Relaxed point defects in WZr3N6 (Iba2)

Each is one defect in a periodic cell, named by the atoms that it adds and removes. Nearby atoms may have rearranged, and its site needn't be the most stable one. Unless it was free, the lattice is the bulk crystal's, which may come from another functional.

One N vacancy (N47W8Zr24, charge +3), loosely relaxed in r2SCAN:
79
Lattice="-10.0283 0 0 0 -10.0339 0 0 0 10.0793" pbc="T T T"
Zr -2.55 -2.117 0.038
Zr -2.463 -7.133 0.06
Zr -7.593 -2.861 0.068
Zr -10.022 -5.022 0.491
Zr -4.896 -0.022 0.469
N -8.793 -9.178 1.204
N -3.324 -8.765 1.19
N -8.369 -6.272 1.156
N -3.88 -5.932 1.206
N -6.223 -4.078 1.215
N -1.744 -3.756 1.196
N -6.747 -1.192 1.182
N -1.14 -0.929 1.169
N -1.163 -6.453 1.571
N -8.917 -3.483 1.613
N -3.895 -1.466 1.555
N -6.174 -8.598 1.684
W -7.347 -9.803 2.417
Zr -0.557 -2.574 2.386
Zr -9.601 -7.489 2.474
Zr -4.489 -7.459 2.482
Zr -5.526 -2.464 2.496
W -2.431 -9.929 2.679
W -7.409 -5.099 2.664
W -2.594 -4.903 2.67
N -1.263 -8.65 3.321
N -6.22 -6.366 3.286
N -3.818 -3.665 3.318
N -3.832 -9.308 3.822
N -8.432 -8.852 3.836
N -8.839 -5.854 3.799
N -1.22 -4.251 3.82
N -6.389 -0.866 3.828
N -3.395 -6.311 3.9
N -6.68 -3.77 3.901
N -1.552 -1.27 3.863
Zr -5.017 -5.034 4.71
Zr -0.07 -9.966 4.752
Zr -2.56 -7.906 5.145
Zr -7.573 -7.179 5.113
Zr -2.474 -2.899 5.127
Zr -7.36 -2.193 5.273
Zr -5.009 -10.025 5.489
Zr -10.024 -5.068 5.471
N -9.017 -1.206 5.942
N -1.091 -9.044 6.22
N -6.122 -6.027 6.18
N -3.937 -4.02 6.192
N -3.323 -1.242 6.219
N -6.738 -8.797 6.272
N -1.718 -6.278 6.255
N -8.308 -3.853 6.267
N -3.844 -8.641 6.642
N -8.86 -6.478 6.605
N -1.196 -3.652 6.64
N -6.201 -1.358 6.758
Zr -5.413 -7.466 7.493
Zr -0.397 -7.518 7.526
Zr -9.64 -2.539 7.454
Zr -4.565 -2.534 7.512
W -2.478 -5.112 7.709
W -7.517 -4.898 7.731
W -2.502 -0.08 7.702
W -7.403 -9.911 7.759
N -1.243 -1.34 8.347
N -8.759 -8.662 8.443
N -3.765 -6.337 8.395
N -6.258 -3.669 8.396
N -8.425 -1.29 8.83
N -6.17 -9.217 8.919
N -1.621 -8.749 8.898
N -6.587 -6.301 8.916
N -1.162 -5.781 8.872
N -8.849 -4.255 8.885
N -3.394 -3.709 8.902
N -3.829 -0.751 8.864
Zr -5.006 -4.995 9.726
Zr -10.023 -0.034 9.673
Zr -7.55 -7.82 10.055

One N vacancy (N47W8Zr24, charge +1), loosely relaxed in r2SCAN:
79
Lattice="-10.0283 0 0 0 -10.0339 0 0 0 10.0793" pbc="T T T"
Zr -7.529 -7.891 0.036
Zr -2.469 -7.13 0.055
Zr -7.543 -2.861 0.099
Zr -2.53 -2.107 0.079
Zr -10.015 -5.012 0.499
Zr -4.989 -0.005 0.466
N -8.94 -9.038 1.131
N -3.3 -8.764 1.199
N -8.324 -6.254 1.187
N -3.903 -5.957 1.164
N -6.122 -4.028 1.164
N -1.681 -3.728 1.213
N -6.692 -1.216 1.183
N -1.092 -0.963 1.151
N -6.202 -8.619 1.631
N -1.177 -6.426 1.584
N -3.834 -1.397 1.616
N -8.846 -3.572 1.653
Zr -9.632 -7.552 2.439
Zr -4.557 -7.468 2.429
Zr -0.433 -2.498 2.408
Zr -5.486 -2.499 2.463
W -7.362 -9.874 2.604
W -2.521 -9.946 2.665
W -7.517 -5.131 2.692
W -2.527 -4.915 2.68
N -1.275 -8.684 3.329
N -6.25 -6.371 3.313
N -3.778 -3.672 3.316
N -3.858 -9.308 3.828
N -8.437 -8.818 3.846
N -8.854 -5.83 3.834
N -1.183 -4.257 3.829
N -6.345 -0.836 3.84
N -3.389 -6.323 3.854
N -6.643 -3.745 3.876
N -1.572 -1.303 3.864
Zr -0.057 -10.031 4.694
Zr -5.025 -5.024 4.668
Zr -2.547 -7.916 5.115
Zr -7.541 -7.16 5.127
Zr -2.474 -2.902 5.112
Zr -7.421 -2.184 5.233
Zr -5.024 -10.028 5.515
Zr -0.002 -5.034 5.516
N -8.946 -1.051 6.113
N -1.088 -9.054 6.187
N -6.716 -8.795 6.234
N -1.715 -6.278 6.236
N -6.101 -6.021 6.18
N -3.926 -4.045 6.192
N -3.305 -1.253 6.23
N -8.338 -3.799 6.263
N -3.842 -8.646 6.642
N -8.846 -6.434 6.64
N -1.194 -3.625 6.643
N -6.178 -1.405 6.688
Zr -5.431 -7.499 7.487
Zr -0.427 -7.53 7.491
Zr -9.628 -2.505 7.478
Zr -4.569 -2.545 7.498
W -7.502 -9.94 7.728
W -2.503 -5.106 7.713
W -7.54 -4.925 7.746
W -2.52 -0.1 7.706
N -8.779 -8.684 8.358
N -3.773 -6.351 8.367
N -6.262 -3.679 8.37
N -1.252 -1.337 8.354
N -6.194 -9.266 8.883
N -1.624 -8.73 8.89
N -6.642 -6.312 8.892
N -1.171 -5.773 8.872
N -8.855 -4.238 8.895
N -3.388 -3.714 8.908
N -8.412 -1.294 8.874
N -3.834 -0.768 8.876
Zr -0.001 -10.025 9.692
Zr -5.023 -5.007 9.706

One N vacancy (N47W8Zr24, charge +2, atomic moments summing to 0.6 μB), loosely relaxed in r2SCAN:
79
Lattice="-10.0283 0 0 0 -10.0339 0 0 0 10.0793" pbc="T T T"
Zr -7.538 -7.864 0.016
Zr -2.462 -7.134 0.054
Zr -7.567 -2.865 0.087
Zr -2.531 -2.109 0.061
Zr -10.017 -5.018 0.494
Zr -4.942 -0.008 0.476
N -8.863 -9.099 1.17
N -3.312 -8.766 1.194
N -8.336 -6.256 1.174
N -3.888 -5.944 1.187
N -6.163 -4.037 1.183
N -1.708 -3.744 1.206
N -6.728 -1.202 1.186
N -1.102 -0.958 1.158
N -1.16 -6.448 1.567
N -8.876 -3.536 1.645
N -3.857 -1.418 1.594
N -6.194 -8.608 1.65
Zr -9.611 -7.539 2.443
Zr -4.534 -7.465 2.449
Zr -0.495 -2.539 2.401
W -7.348 -9.838 2.512
Zr -5.507 -2.477 2.478
W -2.489 -9.936 2.679
W -7.483 -5.122 2.68
W -2.568 -4.907 2.675
N -1.274 -8.668 3.322
N -6.243 -6.368 3.299
N -3.8 -3.666 3.312
N -3.851 -9.31 3.829
N -8.44 -8.837 3.845
N -8.846 -5.839 3.815
N -1.204 -4.257 3.825
N -6.37 -0.841 3.833
N -3.398 -6.319 3.869
N -6.658 -3.752 3.885
N -1.568 -1.289 3.865
Zr -0.068 -10.004 4.72
Zr -5.029 -5.027 4.685
Zr -2.556 -7.907 5.128
Zr -7.556 -7.174 5.12
Zr -2.472 -2.902 5.118
Zr -7.39 -2.186 5.253
Zr -5.021 -10.029 5.507
Zr -0.001 -5.048 5.495
N -8.976 -1.117 6.036
N -1.092 -9.05 6.198
N -6.722 -8.798 6.246
N -1.716 -6.278 6.244
N -6.109 -6.026 6.175
N -3.929 -4.036 6.193
N -3.305 -1.246 6.232
N -8.323 -3.823 6.262
N -3.842 -8.645 6.642
N -8.849 -6.452 6.625
N -1.193 -3.636 6.636
N -6.187 -1.387 6.719
Zr -5.425 -7.482 7.484
Zr -0.413 -7.524 7.507
Zr -9.632 -2.521 7.463
Zr -4.564 -2.543 7.508
W -7.457 -9.926 7.747
W -2.499 -5.111 7.713
W -7.534 -4.911 7.741
W -2.512 -0.095 7.706
N -8.761 -8.67 8.393
N -3.772 -6.346 8.378
N -6.259 -3.674 8.381
N -1.243 -1.335 8.355
N -8.414 -1.291 8.849
N -6.185 -9.246 8.899
N -1.613 -8.738 8.897
N -6.617 -6.309 8.9
N -1.167 -5.776 8.87
N -8.854 -4.245 8.889
N -3.39 -3.712 8.908
N -3.833 -0.759 8.877
Zr -5.021 -4.999 9.719
Zr -10.018 -0.004 9.693

One Zr vacancy (N48W8Zr23, charge -4), loosely relaxed in r2SCAN:
79
Lattice="-10.0283 0 0 0 -10.0339 0 0 0 10.0793" pbc="T T T"
Zr -2.539 -7.111 0.014
Zr -7.482 -2.923 0.021
Zr -7.5 -7.896 0.052
Zr -2.526 -2.142 0.051
Zr -0.002 -5.012 0.492
Zr -5.013 -0.002 0.519
N -1.081 -0.965 1.143
N -8.936 -9.082 1.153
N -3.313 -8.777 1.183
N -8.347 -6.288 1.177
N -3.938 -6 1.189
N -6.091 -4.03 1.191
N -1.675 -3.749 1.176
N -6.704 -1.254 1.175
N -6.194 -8.616 1.592
N -1.197 -6.39 1.636
N -8.83 -3.652 1.646
N -3.825 -1.408 1.596
Zr -4.589 -7.467 2.443
Zr -5.438 -2.56 2.45
Zr -9.6 -7.53 2.453
Zr -0.43 -2.499 2.453
W -2.518 -9.957 2.648
W -7.528 -0.063 2.639
W -7.615 -5.097 2.703
W -2.418 -4.939 2.71
N -1.248 -8.71 3.265
N -6.255 -6.345 3.339
N -3.769 -3.684 3.339
N -8.782 -1.319 3.258
N -3.832 -9.292 3.836
N -8.855 -5.848 3.802
N -1.172 -4.187 3.801
N -6.205 -0.739 3.832
N -8.392 -8.72 3.859
N -3.363 -6.33 3.872
N -6.658 -3.698 3.876
N -1.641 -1.315 3.858
Zr -5.018 -5.018 4.608
Zr -0.002 0 4.615
Zr -2.515 -7.93 5.106
Zr -7.579 -7.074 5.139
Zr -2.448 -2.956 5.139
Zr -7.502 -2.101 5.102
Zr -5.017 -10.03 5.536
N -0.974 -8.939 6.103
N -9.049 -1.084 6.104
N -6.722 -8.757 6.238
N -6.069 -5.989 6.178
N -3.95 -4.051 6.178
N -3.298 -1.277 6.242
N -1.959 -6.355 6.354
N -8.078 -3.677 6.354
N -3.803 -8.688 6.676
N -6.222 -1.355 6.665
N -8.714 -6.394 6.812
N -1.313 -3.636 6.815
Zr -0.41 -7.46 7.464
Zr -5.387 -7.411 7.53
Zr -9.615 -2.562 7.462
Zr -4.641 -2.623 7.523
W -7.681 -4.983 7.616
W -2.35 -5.038 7.61
W -7.443 -9.934 7.721
W -2.594 -0.098 7.722
N -8.766 -8.692 8.362
N -1.26 -1.341 8.361
N -3.789 -6.386 8.492
N -6.242 -3.652 8.492
N -1.609 -8.723 8.849
N -8.413 -1.309 8.846
N -6.168 -9.285 8.888
N -6.602 -6.356 8.932
N -1.137 -5.806 8.872
N -8.893 -4.222 8.874
N -3.435 -3.678 8.931
N -3.862 -0.75 8.893
Zr -0.004 -0.004 9.636
Zr -5.015 -5.021 9.681

One Zr vacancy (N48W8Zr23, charge -3, atomic moments summing to 0.7 μB), loosely relaxed in r2SCAN:
79
Lattice="-10.0283 0 0 0 -10.0339 0 0 0 10.0793" pbc="T T T"
Zr -2.535 -7.119 0.025
Zr -7.482 -2.916 0.034
Zr -7.502 -7.899 0.053
Zr -2.526 -2.139 0.054
Zr -0.001 -5.014 0.501
Zr -5.014 -0.004 0.513
N -8.936 -9.084 1.149
N -1.082 -0.965 1.141
N -3.316 -8.779 1.183
N -8.345 -6.291 1.18
N -3.942 -6.005 1.184
N -6.089 -4.028 1.187
N -1.674 -3.747 1.182
N -6.704 -1.252 1.174
N -6.195 -8.616 1.589
N -1.201 -6.387 1.645
N -8.83 -3.65 1.648
N -3.824 -1.407 1.593
Zr -4.594 -7.475 2.447
Zr -5.43 -2.553 2.45
Zr -9.601 -7.534 2.454
Zr -0.426 -2.492 2.457
W -2.516 -9.958 2.644
W -7.526 -0.059 2.632
W -7.621 -5.1 2.703
W -2.409 -4.94 2.711
N -1.249 -8.713 3.262
N -6.258 -6.346 3.345
N -3.77 -3.682 3.345
N -8.776 -1.318 3.26
N -3.833 -9.287 3.834
N -8.856 -5.85 3.808
N -1.173 -4.187 3.81
N -6.204 -0.744 3.829
N -8.39 -8.722 3.854
N -3.36 -6.329 3.872
N -6.666 -3.701 3.873
N -1.645 -1.312 3.855
Zr -5.015 -5.017 4.615
Zr -0.002 0 4.616
Zr -2.522 -7.936 5.086
Zr -7.561 -7.082 5.123
Zr -2.466 -2.951 5.119
Zr -7.5 -2.098 5.08
Zr -5.021 -10.03 5.529
N -0.971 -8.921 6.093
N -9.047 -1.094 6.101
N -6.717 -8.759 6.229
N -6.067 -5.996 6.182
N -3.956 -4.042 6.184
N -3.297 -1.278 6.238
N -1.977 -6.332 6.368
N -8.066 -3.697 6.365
N -3.791 -8.686 6.666
N -6.232 -1.358 6.659
N -8.721 -6.382 6.813
N -1.307 -3.64 6.815
Zr -0.415 -7.458 7.468
Zr -5.388 -7.421 7.525
Zr -9.61 -2.564 7.463
Zr -4.644 -2.613 7.521
W -2.362 -5.027 7.647
W -7.444 -9.937 7.72
W -7.663 -4.987 7.655
W -2.595 -0.1 7.72
N -8.77 -8.684 8.349
N -1.259 -1.349 8.354
N -3.781 -6.392 8.486
N -6.248 -3.65 8.486
N -1.611 -8.726 8.844
N -8.41 -1.304 8.841
N -6.169 -9.283 8.882
N -6.599 -6.353 8.927
N -1.138 -5.802 8.882
N -8.892 -4.226 8.884
N -3.435 -3.684 8.932
N -3.863 -0.755 8.886
Zr -0.003 -0.002 9.633
Zr -5.012 -5.02 9.696

One W vacancy (N48W7Zr24, charge -6), loosely relaxed in r2SCAN:
79
Lattice="-10.0283 0 0 0 -10.0339 0 0 0 10.0793" pbc="T T T"
Zr -7.531 -7.904 0.04
Zr -2.409 -7.123 0.115
Zr -7.478 -2.898 0.07
Zr -2.492 -2.069 0.106
Zr -5.046 -10.006 0.415
Zr -9.978 -5.002 0.508
N -6.381 -1.426 0.919
N -9.127 -8.838 1.017
N -1 -1.023 1.132
N -3.244 -8.737 1.203
N -8.343 -6.24 1.191
N -3.847 -5.93 1.164
N -6.179 -4.23 1.192
N -1.743 -3.767 1.2
N -6.056 -8.405 1.336
N -8.858 -3.576 1.559
N -3.739 -1.343 1.627
N -1.175 -6.377 1.655
Zr -4.58 -7.513 2.395
Zr -9.62 -7.564 2.518
Zr -0.364 -2.484 2.531
Zr -5.422 -2.445 2.48
W -7.439 -5.127 2.634
W -2.512 -4.908 2.623
W -2.597 -9.969 2.715
N -1.295 -8.709 3.349
N -3.784 -3.69 3.328
N -6.259 -6.422 3.361
N -8.999 -1.614 3.713
N -3.905 -9.198 3.817
N -8.83 -5.695 3.845
N -1.796 -1.323 3.83
N -3.4 -6.302 3.884
N -1.197 -4.253 3.855
N -6.628 -3.794 3.858
N -5.912 -1.156 3.991
N -8.743 -8.542 4.147
Zr -10.004 -0.034 4.641
Zr -5.02 -5.043 4.67
Zr -7.485 -2.11 4.988
Zr -2.569 -7.918 5.096
Zr -7.61 -7.137 5.077
Zr -2.525 -2.921 5.102
Zr -10.011 -4.973 5.519
Zr -5.083 -0.068 5.502
N -1.184 -9.135 6.249
N -6.703 -8.775 6.178
N -1.688 -6.274 6.22
N -6.12 -5.952 6.225
N -3.921 -4.065 6.234
N -8.292 -3.744 6.25
N -3.314 -1.271 6.246
N -8.866 -0.887 6.306
N -3.843 -8.604 6.632
N -1.159 -3.566 6.639
N -8.854 -6.365 6.698
N -6.192 -1.362 6.8
Zr -0.447 -7.569 7.46
Zr -5.462 -7.541 7.462
Zr -9.548 -2.45 7.486
Zr -4.589 -2.49 7.566
W -2.456 -0.093 7.648
W -7.543 -9.982 7.654
W -2.53 -5.089 7.725
W -7.543 -4.939 7.677
N -8.814 -8.701 8.273
N -1.22 -1.326 8.325
N -3.772 -6.357 8.355
N -6.216 -3.704 8.388
N -6.195 -9.22 8.807
N -1.643 -8.704 8.892
N -6.654 -6.317 8.885
N -1.167 -5.768 8.873
N -8.853 -4.258 8.852
N -3.359 -3.724 8.928
N -8.404 -1.291 8.944
N -3.803 -0.779 8.867
Zr -10.01 -9.994 9.711
Zr -5.059 -5.073 9.703

One W vacancy (N48W7Zr24, charge -5, atomic moments summing to 0.7 μB), loosely relaxed in r2SCAN:
79
Lattice="-10.0283 0 0 0 -10.0339 0 0 0 10.0793" pbc="T T T"
Zr -7.534 -7.898 0.036
Zr -2.408 -7.119 0.11
Zr -7.478 -2.891 0.072
Zr -2.497 -2.068 0.095
Zr -5.047 -10.008 0.415
Zr -9.985 -4.99 0.507
N -6.386 -1.419 0.921
N -9.133 -8.83 1.005
N -0.999 -1.025 1.123
N -3.234 -8.743 1.207
N -8.346 -6.221 1.188
N -3.846 -5.936 1.166
N -6.179 -4.219 1.194
N -1.745 -3.761 1.203
N -6.055 -8.401 1.326
N -8.857 -3.546 1.588
N -3.736 -1.345 1.633
N -1.176 -6.368 1.654
Zr -4.584 -7.512 2.395
Zr -9.619 -7.556 2.508
Zr -0.419 -2.489 2.506
Zr -5.42 -2.449 2.475
W -7.433 -5.127 2.638
W -2.515 -4.917 2.634
W -2.597 -9.953 2.709
N -1.295 -8.695 3.349
N -3.782 -3.687 3.333
N -6.258 -6.419 3.36
N -3.902 -9.204 3.816
N -8.826 -5.706 3.846
N -8.998 -1.66 3.758
N -1.759 -1.319 3.831
N -3.403 -6.304 3.886
N -1.201 -4.258 3.854
N -6.627 -3.796 3.865
N -5.927 -1.152 3.986
N -8.719 -8.555 4.125
Zr -10.01 -10.012 4.658
Zr -5.01 -5.046 4.675
Zr -7.431 -2.14 5.031
Zr -2.573 -7.911 5.101
Zr -7.607 -7.132 5.081
Zr -2.519 -2.917 5.107
Zr -10.015 -4.982 5.517
Zr -5.078 -0.068 5.497
N -1.177 -9.127 6.244
N -6.705 -8.785 6.179
N -1.688 -6.273 6.222
N -6.12 -5.957 6.226
N -3.916 -4.065 6.237
N -3.314 -1.269 6.243
N -8.293 -3.757 6.258
N -8.884 -0.912 6.276
N -3.844 -8.607 6.631
N -1.164 -3.576 6.641
N -8.854 -6.371 6.695
N -6.188 -1.371 6.791
Zr -0.45 -7.556 7.468
Zr -5.458 -7.538 7.462
Zr -9.562 -2.478 7.495
W -7.536 -9.974 7.644
Zr -4.586 -2.495 7.567
W -2.535 -5.087 7.727
W -7.54 -4.943 7.684
W -2.463 -0.087 7.65
N -8.817 -8.709 8.256
N -1.226 -1.326 8.319
N -3.773 -6.357 8.355
N -6.217 -3.707 8.389
N -6.206 -9.227 8.805
N -1.646 -8.704 8.889
N -6.651 -6.319 8.885
N -1.168 -5.764 8.877
N -8.853 -4.253 8.856
N -3.36 -3.725 8.932
N -8.408 -1.293 8.92
N -3.806 -0.774 8.865
Zr -10.011 -9.994 9.697
Zr -5.057 -5.076 9.709

One interstitial N atom (N49W8Zr24, charge +1), loosely relaxed in r2SCAN:
81
Lattice="-10.0283 0 0 0 -10.0339 0 0 0 10.0793" pbc="T T T"
Zr -7.468 -7.928 0.035
Zr -2.477 -7.033 0.008
Zr -2.449 -2.087 0.007
Zr -0.06 -5.006 0.386
Zr -5.082 -0.049 0.394
N -1.575 -3.684 1.065
N -6.588 -1.341 1.081
N -8.861 -9.141 1.216
N -3.262 -8.748 1.158
N -8.333 -6.296 1.187
N -3.872 -5.914 1.196
N -6.204 -4.212 1.24
N -1.152 -0.829 1.227
N -6.152 -8.63 1.503
N -1.178 -6.414 1.567
N -8.811 -3.678 1.713
N -3.788 -1.321 1.692
W -2.604 -9.95 2.424
W -7.632 -4.965 2.407
Zr -9.655 -7.511 2.518
Zr -4.651 -7.522 2.48
Zr -5.45 -2.498 2.504
Zr -0.486 -2.501 2.483
W -2.607 -5.078 2.626
W -7.719 0.001 2.595
N -3.811 -3.744 3.253
N -8.837 -1.343 3.268
N -1.2 -8.708 3.437
N -6.154 -6.463 3.494
N -6.252 -0.831 3.72
N -3.875 -9.174 3.779
N -3.292 -6.322 3.848
N -8.857 -5.908 3.824
N -1.172 -4.264 3.756
N -8.334 -8.769 3.851
N -6.633 -3.72 3.887
N -1.558 -1.393 3.913
Zr -5.089 -5.019 4.612
Zr -0.088 -0.071 4.659
Zr -7.49 -7.064 5.007
Zr -2.436 -3.019 4.991
Zr -7.478 -2.113 5.036
Zr -2.479 -8.017 5.057
Zr -5.304 -9.856 5.279
Zr -0.055 -5.086 5.419
N -3.759 -1.326 5.472
N -1.57 -6.397 6.097
N -6.802 -8.681 6.242
N -8.314 -3.756 6.216
N -8.888 -0.936 6.234
N -1.187 -9.21 6.311
N -6.176 -5.854 6.274
N -3.862 -4.155 6.263
N -2.819 -1.345 6.307
N -6.15 -1.38 6.518
N -3.843 -8.798 6.719
N -1.164 -3.742 6.685
N -8.827 -6.342 6.784
Zr -0.468 -7.475 7.528
W -7.682 -4.99 7.49
Zr -9.65 -2.47 7.549
W -7.63 -9.912 7.638
Zr -5.468 -7.458 7.563
W -2.589 -4.897 7.617
Zr -4.743 -2.564 7.552
W -2.572 -9.836 7.752
N -3.806 -6.344 8.341
N -8.847 -8.69 8.381
N -6.184 -3.62 8.51
N -1.185 -1.336 8.497
N -6.228 -9.265 8.811
N -1.17 -5.845 8.827
N -3.862 -0.879 8.786
N -8.84 -4.169 8.855
N -3.317 -3.727 8.88
N -8.39 -1.273 8.905
N -1.648 -8.695 8.967
N -6.608 -6.347 8.959
Zr -5.066 -5.069 9.665
Zr -0.001 -0.036 9.688
Zr -7.474 -2.901 10.06

One interstitial N atom (N49W8Zr24, charge +3), loosely relaxed in r2SCAN:
81
Lattice="-10.0283 0 0 0 -10.0339 0 0 0 10.0793" pbc="T T T"
Zr -7.512 -7.896 0.11
Zr -2.482 -7.133 0.078
Zr -7.544 -2.9 0.078
Zr -2.513 -2.14 0.105
Zr -10.027 -5.02 0.485
Zr -5.014 -0.002 0.674
N -8.955 -9.04 1.138
N -1.061 -1.014 1.13
N -3.302 -8.762 1.247
N -8.319 -6.296 1.171
N -3.93 -5.985 1.151
N -6.11 -4.054 1.159
N -1.721 -3.747 1.174
N -6.722 -1.278 1.244
N -6.229 -8.624 1.637
N -1.194 -6.401 1.616
N -8.837 -3.645 1.618
N -3.797 -1.412 1.636
Zr -9.626 -7.555 2.446
Zr -0.404 -2.485 2.447
Zr -4.596 -7.46 2.45
Zr -5.431 -2.575 2.458
W -2.567 -9.951 2.716
W -7.545 -5.109 2.655
W -2.481 -4.921 2.652
W -7.475 -0.085 2.705
N -6.273 -6.355 3.324
N -3.756 -3.682 3.331
N -1.244 -8.697 3.363
N -8.788 -1.341 3.354
N -3.4 -6.306 3.848
N -8.855 -5.799 3.817
N -1.173 -4.242 3.813
N -6.639 -3.732 3.85
N -3.851 -9.295 3.868
N -8.412 -8.738 3.856
N -1.622 -1.302 3.855
N -6.182 -0.742 3.863
Zr -0.002 -0.002 4.548
Zr -5.012 -5.022 4.623
Zr -7.496 -2.188 5.049
Zr -2.525 -7.839 5.051
Zr -7.541 -7.15 5.088
Zr -2.484 -2.886 5.098
Zr -10.025 -5.019 5.496
Zr -5.012 -0.004 5.65
N -1.084 -9.127 6.232
N -1.657 -6.283 6.249
N -6.114 -5.955 6.175
N -3.902 -4.098 6.185
N -8.94 -0.906 6.231
N -6.697 -8.775 6.29
N -8.36 -3.751 6.255
N -3.338 -1.268 6.291
N -3.724 -8.54 6.593
N -8.829 -6.408 6.635
N -1.193 -3.618 6.627
N -6.3 -1.506 6.591
Zr -5.406 -7.401 7.408
Zr -4.629 -2.638 7.403
W -2.24 -9.991 7.464
Zr -0.382 -7.458 7.541
Zr -9.649 -2.566 7.534
W -7.794 -0.028 7.469
W -2.497 -5.086 7.703
W -7.552 -4.943 7.703
N -5.019 -0.003 8.14
N -8.755 -8.708 8.343
N -1.276 -1.32 8.338
N -3.75 -6.329 8.363
N -6.283 -3.708 8.374
N -6.069 -9.569 8.828
N -3.97 -0.476 8.825
N -1.639 -8.721 8.874
N -6.625 -6.37 8.868
N -1.168 -5.791 8.87
N -8.87 -4.247 8.868
N -3.405 -3.67 8.866
N -8.401 -1.311 8.875
Zr -5.023 -5.022 9.696
Zr -0.001 -0.006 9.719

One interstitial N atom (N49W8Zr24, charge -1), loosely relaxed in r2SCAN:
81
Lattice="-10.0283 0 0 0 -10.0339 0 0 0 10.0793" pbc="T T T"
Zr -2.477 -2.11 0.028
Zr -7.473 -7.913 0.071
Zr -2.457 -7.16 0.112
Zr -7.516 -2.903 0.085
Zr -9.992 -5.049 0.513
Zr -4.97 -0.022 0.475
N -6.615 -1.3 1.137
N -8.827 -9.187 1.212
N -3.329 -8.775 1.198
N -8.351 -6.32 1.182
N -3.882 -5.953 1.215
N -6.174 -4.149 1.249
N -1.716 -3.782 1.201
N -1.049 -1.002 1.168
N -6.168 -8.647 1.595
N -1.149 -6.446 1.627
N -8.848 -3.642 1.618
N -3.797 -1.419 1.604
Zr -9.558 -7.509 2.499
Zr -4.562 -7.53 2.463
Zr -5.429 -2.47 2.474
Zr -0.413 -2.526 2.455
W -2.532 -4.908 2.632
W -7.57 -0.005 2.57
W -2.504 -10.009 2.688
W -7.427 -5.069 2.674
N -1.194 -8.787 3.159
N -6.242 -6.367 3.326
N -3.787 -3.695 3.325
N -8.768 -1.339 3.277
N -8.209 -8.739 3.795
N -1.183 -4.26 3.841
N -6.138 -0.846 3.826
N -3.794 -9.233 3.857
N -3.39 -6.329 3.896
N -8.851 -5.847 3.859
N -6.671 -3.74 3.889
N -1.642 -1.337 3.865
Zr -9.955 -0.062 4.585
Zr -4.998 -5.052 4.687
Zr -2.414 -7.875 5.046
Zr -2.482 -2.935 5.123
Zr -7.452 -2.07 5.089
Zr -7.591 -7.129 5.177
Zr -5.02 -10.02 5.5
Zr 0 -5.024 5.526
N -0.289 -8.273 5.594
N -1.153 -9.222 6.234
N -6.689 -8.77 6.234
N -6.098 -6.01 6.191
N -3.947 -4.027 6.204
N -3.298 -1.256 6.239
N -8.928 -0.967 6.168
N -1.773 -6.226 6.295
N -8.277 -3.732 6.26
N -1.166 -3.605 6.634
N -3.785 -8.655 6.712
N -6.202 -1.369 6.681
N -8.791 -6.284 6.79
Zr -5.424 -7.487 7.499
Zr -4.605 -2.539 7.527
Zr -9.624 -2.445 7.486
Zr -0.368 -7.538 7.555
W -2.565 -0.033 7.621
W -7.467 -9.969 7.733
W -7.601 -4.893 7.705
W -2.486 -5.132 7.757
N -8.763 -8.687 8.392
N -3.757 -6.364 8.423
N -1.216 -1.339 8.411
N -6.243 -3.654 8.454
N -6.164 -9.269 8.869
N -6.603 -6.329 8.919
N -1.141 -5.786 8.893
N -8.871 -4.208 8.885
N -3.404 -3.709 8.923
N -8.36 -1.296 8.883
N -3.81 -0.765 8.855
N -1.59 -8.719 8.951
Zr -5.028 -5.018 9.719
Zr -0.022 -0.017 9.682

One interstitial N atom (N49W8Zr24, charge -3), loosely relaxed in r2SCAN:
81
Lattice="-10.0283 0 0 0 -10.0339 0 0 0 10.0793" pbc="T T T"
Zr -7.559 -7.902 0.024
Zr -7.552 -2.92 0.032
Zr -2.518 -7.172 0.107
Zr -9.979 -5.043 0.499
Zr -5.007 -0.042 0.454
N -3.439 -8.749 1.129
N -8.941 -9.224 1.24
N -6.205 -4.15 1.245
N -1.748 -3.788 1.223
N -6.665 -1.308 1.174
N -1.138 -0.981 1.227
N -8.394 -6.338 1.26
N -3.868 -5.926 1.265
N -8.914 -3.579 1.545
N -6.25 -8.67 1.603
N -3.827 -1.407 1.645
N -1.188 -6.423 1.659
W -7.679 -9.977 2.409
Zr -4.576 -7.59 2.49
Zr -5.47 -2.509 2.519
Zr -0.404 -2.534 2.515
W -7.383 -5.151 2.646
W -2.555 -4.916 2.569
Zr -9.677 -7.421 2.707
W -2.494 -0.141 2.692
N -1.226 -8.845 3.13
N -6.255 -6.436 3.369
N -3.816 -3.724 3.366
N -8.848 -1.299 3.364
N -8.136 -8.743 3.776
N -3.807 -9.25 3.855
N -3.428 -6.381 3.929
N -8.788 -5.637 3.858
N -1.21 -4.241 3.858
N -6.65 -3.765 3.914
N -1.713 -1.35 3.916
N -6.127 -0.97 3.892
Zr -9.939 -9.899 4.675
Zr -5.018 -5.076 4.714
Zr -2.368 -7.927 4.938
N -0.048 -7.576 5.049
Zr -7.538 -2.071 4.994
Zr -7.729 -7.158 5.192
Zr -2.575 -2.979 5.161
Zr -5.07 -0.046 5.45
Zr -0.161 -5.237 5.464
N -4.003 -4.078 6.223
N -8.362 -3.74 6.191
N -3.483 -1.321 6.181
N -8.965 -0.938 6.202
N -1.326 -9.451 6.261
N -6.754 -8.745 6.254
N -6.257 -5.932 6.265
N -1.923 -6.354 6.359
N -3.867 -8.672 6.743
N -1.241 -3.765 6.703
N -6.309 -1.346 6.753
N -8.857 -6.284 6.943
Zr -0.398 -7.696 7.384
W -7.657 -4.845 7.507
Zr -9.707 -2.463 7.531
W -2.669 -9.9 7.559
Zr -5.509 -7.445 7.588
Zr -4.647 -2.547 7.569
W -7.454 -10.032 7.654
W -2.421 -5.141 7.77
N -8.874 -8.697 8.463
N -3.804 -6.408 8.484
N -6.268 -3.701 8.468
N -1.229 -1.437 8.497
N -1.71 -8.754 8.849
N -6.231 -9.262 8.866
N -1.141 -5.86 8.909
N -8.917 -4.166 8.853
N -3.418 -3.75 8.93
N -8.427 -1.3 8.896
N -3.898 -0.892 8.874
N -6.572 -6.399 9.049
Zr -0.076 -0.086 9.638
Zr -5.043 -5.048 9.72
Zr -2.546 -2.127 10.075
